Relaxed surfaces of NaInSnP2 (R3m)

Miller indices refer to the conventional cell with roughly a = 4.0 Å, c = 26.1 Å. A slab's termination, or an adsorbate's site, needn't be the most stable one. Unless it was free, the lattice is the bulk crystal's, which may come from another functional.

A (0001) slab (4 In, 4 Na, 8 P and 4 Sn atoms), relaxed in r2SCAN+rVV10 with the first 10 atoms held:
20
Lattice="3.9939 0 0 0 6.9176 0 0 0 32.8963" pbc="T T F"
Sn 1.997 1.153 13.15
Sn 0 4.612 13.15
P 0 0 14.36
P 1.997 3.459 14.36
Na 0 2.306 16.448
Na 1.997 5.765 16.448
P 1.997 1.153 18.308
P 0 4.612 18.308
In 0 0 19.332
In 1.997 3.459 19.332
Na 0 6.902 7.736
P 0 2.304 9.257
P 1.997 5.791 9.315
In 0 4.58 10.248
In 1.997 1.207 10.307
Sn 1.997 3.484 22.228
Sn 0 6.88 22.178
P 0 2.278 23.402
P 1.997 5.773 23.433
Na 1.997 1.154 25.019

A (0001) slab (2 In, 2 Na, 4 P and 2 Sn atoms), relaxed in r2SCAN+rVV10 with the first 4 atoms held:
10
Lattice="3.9939 0 0 -1.9969 3.4588 0 0 0 30.8083" pbc="T T F"
Sn 1.997 1.153 13.15
P 0 0 14.36
Na 0 2.306 16.448
P 1.997 1.153 18.308
Na 0 0 7.511
P 0 2.306 9.218
In 1.997 1.153 10.304
In 0 0 19.339
Sn 0 0 22.172
P 0 2.306 23.27

A (10-14) slab (5 In, 5 Na, 10 P and 5 Sn atoms), relaxed in r2SCAN+rVV10 with the first 7 atoms held:
25
Lattice="3.9939 0 0 0 10.1467 0 0 0 28.4419" pbc="T T F"
In 1.997 2.179 11.789
Sn 0 6.296 13.572
P 1.997 7.898 14.049
Na 0 0.135 14.127
P 1.997 2.316 14.308
In 0 3.751 14.87
Sn 1.997 7.868 16.653
In 0 9.873 7.431
P 1.997 8.452 7.486
Na 0 6.357 7.737
P 1.997 3.996 8.221
Sn 0 2.354 8.42
Na 1.997 8.809 10.411
P 0 1.048 10.681
Sn 1.997 4.779 10.697
P 0 6.413 10.963
P 0 9.444 17.042
Na 1.997 1.657 17.285
P 0 3.886 17.404
In 1.997 5.328 17.956
Sn 0 9.725 19.651
P 1.997 0.997 20.161
Na 0 3.188 20.343
In 0 7.029 20.441
P 1.997 5.518 20.574
